Relaxed structures from a DFT study of an O vacancy near the interface of monoclinic ZrO2(001) on amorphous SiO2

They can include metastable forms and reference structures, such as a clean host or a free molecule. Learned potentials proposed many of the starting structures, and made any amorphous part.

A periodic cell (O177Si39Zr50, charge -1, net moment 1 μB), relaxed in r2SCAN:
266
Lattice="11.5549 0 0 0.1303 11.6515 0 0 0 26.6745" pbc="T T T"
O 10.622 1.838 0.107
O 0.562 4.119 0.058
O 2.906 8.714 0.083
O 8.027 8.891 0.089
O 3.502 11.42 0.063
O 1.195 6.805 0.202
O 6.242 4.202 0.313
O 2.811 2.3 0.486
O 9.746 5.358 0.52
O 0.603 9.385 0.492
O 7.525 0.266 0.604
Zr 5.755 11.483 0.662
O 5.476 7.076 0.776
Zr 3.547 6.824 0.996
Zr 10.089 9.079 0.987
Zr 0.818 2.251 1.254
Zr 7.851 4.523 1.255
Zr 9.206 0.789 1.409
Zr 4.79 3.215 1.396
Zr 0.145 5.633 1.599
Zr 2.439 10.181 1.557
Zr 6.871 8.046 1.675
O 1.221 0.322 1.789
O 8.403 2.71 1.824
O 3.668 4.922 1.762
O 5.923 9.817 1.892
O 10.753 7.427 2.032
O 5.511 1.457 2.366
O 10.207 10.78 2.41
O 7.803 6.218 2.472
O 0.914 3.816 2.561
O 3.314 8.439 2.582
O 8.694 8.731 2.731
O 10.915 1.752 2.767
O 6.356 4.035 2.846
O 1.738 6.321 2.822
O 3.897 11.05 2.794
O 3.545 2.865 3.225
O 10.394 5.158 3.227
O 8.187 0.56 3.284
O 1.244 9.813 3.271
O 5.929 7.648 3.508
Zr 0.217 0.006 3.702
Zr 7.208 2.314 3.732
Zr 2.651 4.651 3.743
Zr 9.576 7.037 3.751
Zr 4.883 9.437 3.786
Zr 3.999 1.068 4.045
Zr 8.737 10.396 4.122
Zr 10.943 3.391 4.186
Zr 6.372 5.739 4.197
Zr 1.789 8.011 4.161
O 1.95 0.777 4.444
O 4.364 5.422 4.503
O 6.713 10.115 4.489
O 8.932 3.04 4.555
O 11.327 7.584 4.624
O 5.894 1.342 5.062
O 1.303 3.68 5.121
O 8.275 5.997 5.141
O 10.62 10.657 5.078
O 3.663 8.334 5.19
O 11.246 1.495 5.392
O 6.668 3.821 5.428
O 9.039 8.469 5.403
O 4.419 10.822 5.387
O 2.094 6.135 5.455
O 3.604 2.097 5.908
O 1.363 9.09 5.936
O 8.333 11.442 5.94
O 10.567 4.467 5.974
O 5.993 6.665 6.078
Zr 1.598 1.758 6.352
Zr 8.543 4.085 6.418
Zr 3.955 6.412 6.444
Zr 10.935 8.703 6.409
Zr 6.325 11.07 6.356
Zr 9.953 0.444 6.777
Zr 5.337 2.787 6.757
Zr 0.766 5.117 6.835
Zr 7.75 7.418 6.832
Zr 3.122 9.741 6.802
O 6.775 9.222 7.133
O 2.18 11.56 7.111
O 9.056 2.287 7.227
O 4.393 4.585 7.182
O 11.465 6.96 7.343
O 6.223 1.076 7.722
O 1.627 3.405 7.728
O 10.938 10.382 7.7
O 8.625 5.715 7.81
O 4.016 8.036 7.817
O 0.097 1.288 8.026
O 4.814 10.621 7.994
O 7.061 3.651 8.053
O 2.457 5.961 8.114
O 9.427 8.263 8.069
O 4.25 2.464 8.546
O 8.825 0.092 8.557
O 1.979 9.37 8.559
O 11.178 4.745 8.654
O 6.701 7.117 8.716
Zr 7.912 1.905 9.031
Zr 5.717 8.921 9.007
Zr 1.119 11.23 8.984
Zr 3.321 4.253 9.073
Zr 10.313 6.585 9.154
Zr 4.7 0.649 9.37
Zr 0.106 2.926 9.438
Zr 9.459 9.937 9.406
Zr 7.16 5.26 9.485
Zr 2.508 7.617 9.539
O 2.715 0.277 9.766
O 7.45 9.637 9.775
O 5.129 4.976 9.888
O 9.648 2.397 9.975
O 0.559 6.996 10.136
O 1.976 3.235 10.314
O 11.349 10.237 10.278
O 6.55 0.902 10.406
O 4.459 7.874 10.446
O 9.024 5.462 10.459
O 7.333 3.361 10.643
O 5.177 10.357 10.595
O 0.472 1.029 10.655
O 2.915 5.747 10.74
O 9.801 8.039 10.739
O 4.248 1.828 11.073
O 2.112 8.92 11.183
O 9.045 11.092 11.173
O 11.22 3.8 11.332
O 6.764 6.228 11.506
Zr 4.792 6.06 11.639
Zr 2.312 1.365 11.684
Zr 9.173 3.63 11.704
Zr 7.129 10.555 11.695
Zr 0.098 8.389 11.81
Zr 10.684 0.05 11.921
Zr 1.261 4.899 11.945
Zr 5.993 2.21 12.042
Zr 3.875 9.603 11.985
Zr 8.528 7.082 12.43
O 7.665 8.846 12.403
O 3.064 11.302 12.384
O 4.939 4.049 12.614
O 1.478 7.035 12.798
O 11.069 9.989 12.802
O 9.68 1.7 12.948
O 2.392 3.156 12.907
O 7.307 0.617 13.001
O 9.406 5.018 13.127
O 4.034 7.748 13.08
O 7.6 3.074 13.192
O 10.53 7.2 13.205
O 5.534 10.449 13.199
O 0.699 0.691 13.27
O 4.885 1.41 13.583
Si 3.655 3.865 13.611
O 3.231 5.468 13.649
Si 10.878 5.571 13.747
Si 8.269 1.701 13.765
Si 2.747 7.026 13.768
Si 5.237 11.625 14.297
O 8.082 6.995 14.388
O 1.604 9.923 14.373
Si 0.861 11.409 14.575
O 3.899 3.376 15.09
O 3.987 11.034 15.129
O 10.921 11.134 15.196
O 2.389 7.556 15.252
O 8.205 1.672 15.393
O 10.77 5.34 15.414
O 6.17 0.16 15.513
O 9.117 9.139 15.567
Si 1.646 8.937 15.68
O 1.595 0.435 15.791
Si 8.391 7.684 15.788
O 0.108 8.766 16.121
Si 10.451 9.86 16.095
Si 6.881 1.347 16.322
Si 2.993 11.235 16.36
O 5.976 2.7 16.531
Si 4.594 3.558 16.521
O 6.995 7.881 16.563
O 4.739 5.16 16.747
O 2.481 9.747 16.817
Si 10.52 5.804 16.944
O 9.28 6.835 16.869
O 0.3 6.542 17.502
O 3.545 0.367 17.589
O 3.511 3.019 17.589
O 10.208 10.397 17.587
O 4.711 7.73 17.653
O 7.217 0.774 17.803
Si 4.286 6.182 17.932
Si 6.211 8.358 17.861
O 6.41 9.949 17.968
O 10.241 4.667 18.134
O 2.721 6.096 18.252
Si 3.124 1.697 18.417
O 1.546 1.62 18.728
Si 1.248 6.438 18.794
Si 7.076 11.165 18.805
O 5.106 5.659 19.223
Si 10.108 10.706 19.152
O 6.725 7.746 19.288
O 10.803 0.406 19.477
O 8.518 10.819 19.496
Si 10.847 4.408 19.647
O 1.271 7.821 19.617
O 4.014 1.753 19.751
O 0.665 5.271 19.756
Si 0.404 1.46 19.869
O 5.965 11.457 19.946
O 11.203 2.873 19.979
O 10.822 9.521 20.007
Si 6.209 6.444 20.09
O 7.443 5.457 20.35
Si 0.72 9.016 20.529
O 1.831 10.212 20.488
Si 4.842 0.792 20.743
O 9.857 4.839 20.867
O 1.174 0.99 21.241
O 5.495 6.82 21.505
O 3.681 0.001 21.598
O 5.866 1.719 21.574
Si 8.414 5.004 21.553
Si 2.208 11.327 21.621
O 5.284 4.213 22.044
O 0.575 8.561 22.086
O 7.814 3.593 22.163
Si 6.307 3.011 22.416
Si 5.102 5.719 22.625
O 8.4 6.186 22.695
O 1.74 10.688 23.06
O 3.616 5.85 23.187
Si 0.772 9.409 23.452
O 6.105 5.883 23.884
O 6.12 2.504 23.953
Si 7.514 6.637 24.002
O 10.895 9.899 23.999
O 7.254 8.21 24.268
O 10.237 0.696 24.395
O 1.756 4.685 24.423
O 11.36 2.994 24.482
O 8.396 10.475 24.538
O 3.584 1.457 24.635
Si 3.264 5.194 24.637
O 1.361 8.475 24.635
O 10.842 5.527 24.81
Si 9.921 10.849 24.855
Si 4.864 2.452 24.955
O 4.207 3.92 25.003
Si 0.368 4.375 25.125
Si 11.217 1.608 25.262
O 8.271 6.057 25.315
Si 7.388 9.46 25.322
O 1.163 1.042 25.681
O 6.051 10.249 25.742
O 3.476 6.245 25.789
Si 9.804 6.253 25.816
Si 2.791 1.095 26.012
O 10.244 7.768 26.05
Si 1.405 8.289 26.24
O 5.293 1.854 26.414
O 10.07 10.841 26.472

A periodic cell (O177Si39Zr50), relaxed in r2SCAN:
266
Lattice="11.5549 0 0 0.1303 11.6515 0 0 0 26.6745" pbc="T T T"
O 10.619 1.845 0.106
O 0.563 4.121 0.057
O 2.911 8.716 0.08
O 8.029 8.895 0.087
O 3.499 11.422 0.065
O 1.205 6.807 0.208
O 6.234 4.2 0.311
O 2.813 2.301 0.489
O 9.747 5.358 0.522
O 0.607 9.385 0.491
O 7.526 0.269 0.606
Zr 5.757 11.482 0.642
O 5.489 7.073 0.77
Zr 3.56 6.827 0.975
Zr 10.092 9.082 0.978
Zr 0.818 2.255 1.247
Zr 7.847 4.529 1.245
Zr 9.208 0.794 1.403
Zr 4.782 3.217 1.386
Zr 0.147 5.636 1.592
Zr 2.439 10.183 1.55
Zr 6.876 8.055 1.668
O 1.218 0.323 1.791
O 8.397 2.716 1.827
O 3.663 4.93 1.765
O 5.917 9.82 1.889
O 10.752 7.429 2.033
O 5.511 1.467 2.37
O 10.208 10.787 2.413
O 7.805 6.223 2.47
O 0.913 3.819 2.561
O 3.313 8.44 2.582
O 8.695 8.739 2.73
O 10.915 1.758 2.767
O 6.354 4.046 2.844
O 1.726 6.323 2.838
O 3.891 11.052 2.799
O 3.539 2.869 3.222
O 10.394 5.162 3.233
O 8.187 0.565 3.286
O 1.245 9.816 3.276
O 5.931 7.653 3.508
Zr 0.215 0.007 3.693
Zr 7.204 2.319 3.718
Zr 2.652 4.656 3.737
Zr 9.576 7.04 3.74
Zr 4.881 9.438 3.779
Zr 4 1.072 4.033
Zr 8.736 10.401 4.112
Zr 10.944 3.395 4.175
Zr 6.37 5.746 4.185
Zr 1.789 8.014 4.154
O 1.948 0.782 4.446
O 4.362 5.431 4.508
O 6.711 10.125 4.49
O 8.932 3.041 4.559
O 11.324 7.598 4.623
O 5.893 1.344 5.066
O 1.301 3.684 5.125
O 8.272 5.999 5.141
O 10.616 10.658 5.081
O 3.663 8.337 5.192
O 11.244 1.496 5.394
O 6.664 3.824 5.424
O 9.031 8.472 5.402
O 4.415 10.824 5.391
O 2.094 6.14 5.472
O 3.604 2.105 5.902
O 1.364 9.093 5.948
O 8.332 11.446 5.949
O 10.568 4.467 5.98
O 5.994 6.667 6.084
Zr 1.6 1.762 6.337
Zr 6.324 11.079 6.346
Zr 8.543 4.09 6.401
Zr 3.959 6.417 6.441
Zr 10.932 8.712 6.396
Zr 5.336 2.791 6.74
Zr 9.951 0.452 6.766
Zr 0.765 5.121 6.824
Zr 7.75 7.426 6.817
Zr 3.124 9.75 6.79
O 6.762 9.224 7.131
O 2.174 11.566 7.116
O 9.06 2.298 7.241
O 4.384 4.582 7.182
O 11.453 6.958 7.327
O 6.228 1.089 7.732
O 1.627 3.406 7.741
O 10.938 10.395 7.705
O 8.627 5.722 7.809
O 4.011 8.047 7.821
O 0.09 1.303 8.028
O 7.061 3.658 8.047
O 4.814 10.637 7.999
O 2.465 5.962 8.145
O 9.424 8.276 8.068
O 4.233 2.457 8.53
O 8.836 0.112 8.571
O 1.988 9.385 8.58
O 11.188 4.755 8.661
O 6.705 7.125 8.728
Zr 7.913 1.911 9.022
Zr 5.72 8.93 8.995
Zr 1.105 11.244 8.974
Zr 3.315 4.238 9.06
Zr 10.309 6.601 9.136
Zr 4.699 0.657 9.36
Zr 0.088 2.933 9.417
Zr 9.459 9.947 9.402
Zr 7.178 5.261 9.456
Zr 2.49 7.639 9.523
O 2.708 0.294 9.768
O 7.444 9.673 9.757
O 5.121 4.989 9.862
O 9.658 2.428 9.995
O 0.55 7.074 10.076
O 1.918 3.286 10.341
O 11.353 10.249 10.283
O 6.524 0.913 10.418
O 9.024 5.472 10.459
O 4.455 7.853 10.454
O 7.325 3.371 10.636
O 5.162 10.335 10.607
O 0.466 1.047 10.661
O 9.795 8.051 10.738
O 2.864 5.671 10.809
O 4.222 1.892 11.053
O 2.13 8.892 11.22
O 9.039 11.095 11.181
O 11.228 3.942 11.324
O 6.787 6.203 11.51
Zr 4.83 6.066 11.583
Zr 2.328 1.297 11.669
Zr 9.154 3.644 11.7
Zr 7.12 10.565 11.688
Zr 0.106 8.387 11.795
Zr 10.679 0.043 11.926
Zr 5.973 2.224 12.041
Zr 1.345 4.772 12.02
Zr 3.905 9.537 12.015
Zr 8.534 7.092 12.413
O 7.63 8.83 12.362
O 3.072 11.245 12.354
O 4.883 4.119 12.676
O 1.457 6.948 12.744
O 11.054 9.972 12.794
O 9.667 1.719 12.935
O 2.379 3.135 12.914
O 7.287 0.632 12.992
O 10.563 7.135 13.148
O 4.017 7.588 13.083
O 7.574 3.083 13.184
O 9.412 4.984 13.16
O 5.534 10.421 13.215
O 0.716 0.688 13.255
O 4.846 1.377 13.529
Si 3.633 3.846 13.685
Si 8.255 1.713 13.76
O 2.958 5.343 13.828
Si 10.862 5.544 13.782
Si 2.687 6.953 13.777
Si 5.225 11.617 14.294
O 8.143 7.031 14.373
O 1.591 9.935 14.364
Si 0.862 11.423 14.577
O 3.912 3.267 15.118
O 3.974 11.027 15.12
O 2.331 7.566 15.222
O 10.911 11.163 15.171
O 8.2 1.676 15.385
O 10.809 5.354 15.435
O 6.152 0.19 15.501
O 9.098 9.185 15.591
Si 1.62 8.952 15.674
O 1.596 0.445 15.79
Si 8.408 7.71 15.792
O 11.637 8.795 16.112
Si 10.441 9.906 16.101
Si 6.887 1.348 16.333
Si 2.991 11.236 16.362
O 6.997 7.861 16.544
O 5.995 2.704 16.566
Si 4.597 3.534 16.551
O 4.71 5.146 16.709
O 2.47 9.748 16.809
O 9.308 6.86 16.861
Si 10.544 5.83 16.97
O 0.322 6.573 17.516
O 3.556 0.365 17.581
O 3.516 3.013 17.626
O 4.719 7.715 17.634
O 10.236 10.47 17.584
O 7.23 0.749 17.797
Si 4.295 6.166 17.916
Si 6.218 8.34 17.85
O 6.424 9.932 17.956
O 10.261 4.691 18.146
O 2.736 6.086 18.258
Si 3.131 1.679 18.438
O 1.554 1.584 18.741
Si 1.273 6.453 18.809
Si 7.087 11.142 18.806
O 5.143 5.625 19.179
Si 10.123 10.718 19.163
O 6.737 7.724 19.27
O 10.799 0.415 19.536
O 8.528 10.799 19.495
O 1.319 7.837 19.627
Si 10.868 4.42 19.662
O 4.027 1.726 19.764
O 0.678 5.295 19.771
Si 0.419 1.462 19.897
O 5.974 11.433 19.944
O 11.238 2.886 19.977
O 10.845 9.512 19.977
Si 6.224 6.418 20.07
O 7.461 5.442 20.349
Si 0.741 9.028 20.528
O 1.84 10.233 20.497
Si 4.862 0.77 20.755
O 9.874 4.835 20.881
O 1.2 1.006 21.268
O 5.488 6.793 21.474
O 5.896 1.7 21.571
Si 8.427 4.996 21.56
Si 2.226 11.336 21.641
O 3.833 11.643 21.621
O 5.294 4.193 22.037
O 0.578 8.573 22.083
O 7.827 3.587 22.172
Si 6.322 2.997 22.414
Si 5.105 5.702 22.606
O 8.409 6.182 22.698
O 1.751 10.69 23.075
O 3.621 5.833 23.173
Si 0.778 9.412 23.454
O 6.105 5.882 23.868
O 6.122 2.494 23.952
Si 7.515 6.632 23.998
O 10.903 9.901 24.009
O 7.258 8.206 24.267
O 10.237 0.699 24.394
O 1.758 4.687 24.424
O 11.359 2.998 24.479
O 8.4 10.475 24.536
O 3.582 1.455 24.634
Si 3.269 5.19 24.626
O 1.362 8.468 24.634
O 10.843 5.531 24.811
Si 4.865 2.448 24.95
Si 9.924 10.852 24.854
O 4.209 3.916 25.007
Si 0.369 4.378 25.12
Si 11.215 1.614 25.259
O 8.266 6.054 25.319
Si 7.393 9.457 25.313
O 1.16 1.052 25.691
O 6.054 10.247 25.737
O 3.485 6.246 25.776
Si 9.801 6.251 25.815
Si 2.79 1.097 26.011
O 10.243 7.765 26.055
Si 1.409 8.289 26.237
O 5.291 1.849 26.412
O 10.07 10.847 26.474

A periodic cell (O177Si39Zr50, charge -2), relaxed in r2SCAN:
266
Lattice="11.5549 0 0 0.1303 11.6515 0 0 0 26.6745" pbc="T T T"
O 10.614 1.845 0.103
O 0.563 4.136 0.06
O 2.896 8.72 0.083
O 8.013 8.884 0.083
O 3.496 11.421 0.065
O 1.199 6.807 0.202
O 6.218 4.21 0.307
O 2.795 2.305 0.457
O 9.72 5.351 0.517
O 0.587 9.387 0.495
O 7.512 0.264 0.609
Zr 5.75 11.487 0.676
O 5.447 7.075 0.797
Zr 3.511 6.823 1.008
Zr 10.075 9.078 0.993
Zr 0.814 2.261 1.272
Zr 7.828 4.517 1.256
Zr 9.212 0.786 1.416
Zr 4.774 3.212 1.398
Zr 0.124 5.619 1.602
Zr 2.43 10.185 1.568
Zr 6.857 8.04 1.678
O 1.21 0.324 1.799
O 8.361 2.703 1.818
O 3.648 4.916 1.757
O 5.918 9.814 1.894
O 10.732 7.423 2.024
O 5.506 1.459 2.367
O 10.209 10.764 2.415
O 7.794 6.212 2.476
O 0.916 3.832 2.582
O 3.319 8.439 2.584
O 10.832 1.757 2.741
O 8.678 8.73 2.729
O 6.331 4.039 2.843
O 1.74 6.337 2.807
O 3.892 11.059 2.79
O 3.536 2.867 3.225
O 10.394 5.167 3.245
O 8.187 0.559 3.293
O 1.247 9.817 3.278
O 5.934 7.654 3.521
Zr 0.205 0.03 3.688
Zr 7.197 2.313 3.726
Zr 2.636 4.658 3.741
Zr 9.568 7.038 3.748
Zr 4.878 9.442 3.786
Zr 3.989 1.068 4.054
Zr 8.733 10.394 4.122
Zr 10.941 3.377 4.182
Zr 6.365 5.737 4.198
Zr 1.782 8.015 4.155
O 1.955 0.763 4.464
O 4.358 5.428 4.502
O 6.706 10.123 4.492
O 8.922 3.041 4.553
O 11.319 7.594 4.616
O 5.892 1.338 5.073
O 1.307 3.674 5.134
O 8.271 5.994 5.145
O 10.618 10.653 5.084
O 3.66 8.331 5.191
O 11.239 1.494 5.386
O 6.658 3.824 5.427
O 2.083 6.132 5.447
O 9.029 8.468 5.399
O 4.411 10.819 5.393
O 3.603 2.097 5.919
O 1.36 9.084 5.945
O 8.33 11.439 5.949
O 10.566 4.45 5.98
O 5.989 6.663 6.085
Zr 1.598 1.756 6.346
Zr 8.544 4.083 6.406
Zr 3.949 6.415 6.436
Zr 10.929 8.709 6.4
Zr 6.319 11.077 6.353
Zr 9.957 0.435 6.77
Zr 5.34 2.782 6.762
Zr 0.772 5.107 6.832
Zr 7.751 7.417 6.826
Zr 3.121 9.736 6.798
O 6.768 9.221 7.137
O 2.181 11.555 7.127
O 9.053 2.283 7.23
O 4.37 4.581 7.177
O 11.436 6.947 7.324
O 6.249 1.072 7.74
O 10.957 10.382 7.712
O 1.644 3.391 7.753
O 8.633 5.714 7.813
O 4.03 8.04 7.821
O 0.094 1.288 8.025
O 4.812 10.625 8
O 7.06 3.659 8.05
O 2.422 5.98 8.104
O 9.409 8.276 8.061
O 8.845 0.096 8.569
O 4.271 2.468 8.562
O 1.99 9.366 8.574
O 11.189 4.748 8.659
O 6.711 7.121 8.723
Zr 7.919 1.908 9.021
Zr 5.721 8.924 8.996
Zr 1.121 11.23 8.976
Zr 3.318 4.267 9.056
Zr 10.321 6.589 9.13
Zr 4.708 0.651 9.366
Zr 0.119 2.926 9.421
Zr 9.467 9.934 9.398
Zr 7.172 5.262 9.47
Zr 2.514 7.611 9.528
O 2.718 0.277 9.781
O 7.46 9.634 9.783
O 5.143 4.991 9.889
O 9.66 2.407 9.99
O 0.567 6.992 10.137
O 1.98 3.231 10.343
O 11.357 10.229 10.287
O 6.56 0.897 10.413
O 4.46 7.862 10.449
O 9.029 5.464 10.471
O 7.333 3.361 10.643
O 5.184 10.347 10.598
O 0.471 1.029 10.655
O 2.92 5.707 10.764
O 9.806 8.04 10.751
O 4.254 1.822 11.088
O 2.114 8.924 11.194
O 9.051 11.093 11.18
O 11.232 3.861 11.318
O 6.791 6.236 11.516
Zr 4.827 6.067 11.624
Zr 2.318 1.352 11.671
Zr 9.172 3.641 11.688
Zr 7.137 10.553 11.688
Zr 0.112 8.396 11.794
Zr 10.688 0.044 11.916
Zr 1.3 4.859 11.921
Zr 6.001 2.208 12.034
Zr 3.878 9.597 11.982
Zr 8.549 7.088 12.402
O 7.684 8.846 12.412
O 3.076 11.298 12.397
O 4.944 4.057 12.632
O 1.489 7.005 12.77
O 11.082 9.987 12.811
O 2.389 3.192 12.896
O 7.313 0.618 13.004
O 9.691 1.701 12.951
O 9.431 4.997 13.146
O 4.035 7.746 13.093
O 7.606 3.078 13.188
O 10.565 7.17 13.185
O 5.545 10.442 13.202
O 0.708 0.702 13.271
O 4.896 1.411 13.593
Si 3.663 3.874 13.621
O 3.205 5.457 13.701
Si 8.276 1.706 13.758
Si 10.892 5.557 13.751
Si 2.744 7.021 13.76
Si 5.247 11.622 14.292
O 8.118 6.996 14.379
O 1.607 9.93 14.377
Si 0.866 11.416 14.57
O 3.885 3.347 15.093
O 3.997 11.032 15.132
O 2.366 7.555 15.241
O 10.926 11.148 15.199
O 8.207 1.677 15.391
O 10.811 5.342 15.423
O 6.178 0.149 15.516
O 9.12 9.151 15.576
Si 1.644 8.94 15.677
O 1.602 0.436 15.792
Si 8.408 7.686 15.777
O 0.108 8.779 16.129
Si 10.455 9.875 16.096
Si 6.885 1.342 16.316
Si 2.999 11.231 16.356
O 5.972 2.691 16.534
Si 4.588 3.544 16.516
O 7.009 7.872 16.556
O 4.729 5.149 16.733
O 2.487 9.743 16.816
Si 10.539 5.812 16.947
O 9.299 6.84 16.863
O 0.311 6.556 17.516
O 3.546 0.359 17.593
O 3.508 3.013 17.594
O 4.723 7.721 17.64
O 10.212 10.419 17.587
O 7.223 0.77 17.8
Si 4.293 6.173 17.921
Si 6.223 8.348 17.852
O 6.42 9.941 17.966
O 10.256 4.675 18.137
O 2.731 6.097 18.26
Si 3.124 1.689 18.419
O 1.545 1.613 18.73
Si 1.26 6.445 18.805
Si 7.08 11.162 18.802
O 5.122 5.644 19.202
Si 10.112 10.711 19.155
O 6.731 7.736 19.28
O 10.802 0.41 19.496
O 8.52 10.818 19.498
O 1.288 7.826 19.631
Si 10.854 4.414 19.653
O 4.013 1.749 19.752
O 0.672 5.278 19.765
Si 0.409 1.463 19.878
O 5.965 11.454 19.939
O 11.212 2.878 19.979
O 10.829 9.519 19.997
Si 6.213 6.433 20.081
O 7.449 5.451 20.343
Si 0.726 9.023 20.536
O 1.832 10.223 20.489
Si 4.847 0.791 20.743
O 9.859 4.839 20.87
O 1.184 0.998 21.247
O 5.486 6.812 21.487
O 3.688 0 21.598
O 5.876 1.722 21.561
Si 8.414 5.007 21.558
Si 2.214 11.331 21.63
O 5.282 4.212 22.034
O 0.573 8.571 22.089
O 7.812 3.597 22.167
Si 6.303 3.013 22.419
Si 5.095 5.718 22.619
O 8.396 6.199 22.684
O 1.744 10.689 23.061
O 3.611 5.858 23.178
Si 0.765 9.418 23.463
O 6.108 2.499 23.947
O 6.106 5.886 23.867
Si 7.51 6.649 23.997
O 10.886 9.915 23.989
O 7.243 8.22 24.257
O 10.225 0.707 24.396
O 1.743 4.713 24.415
O 11.386 2.986 24.485
O 8.388 10.476 24.533
O 3.576 1.448 24.627
Si 3.256 5.205 24.635
O 1.35 8.482 24.639
O 10.822 5.512 24.806
Si 9.911 10.859 24.858
Si 4.849 2.449 24.955
O 4.194 3.918 24.967
Si 0.366 4.378 25.13
Si 11.221 1.603 25.271
O 8.263 6.061 25.302
Si 7.376 9.467 25.324
O 1.155 0.99 25.653
O 6.038 10.253 25.735
O 3.486 6.247 25.786
Si 9.795 6.25 25.819
Si 2.775 1.083 26.005
O 10.239 7.763 26.043
Si 1.394 8.294 26.25
O 5.286 1.86 26.409
O 10.062 10.843 26.47
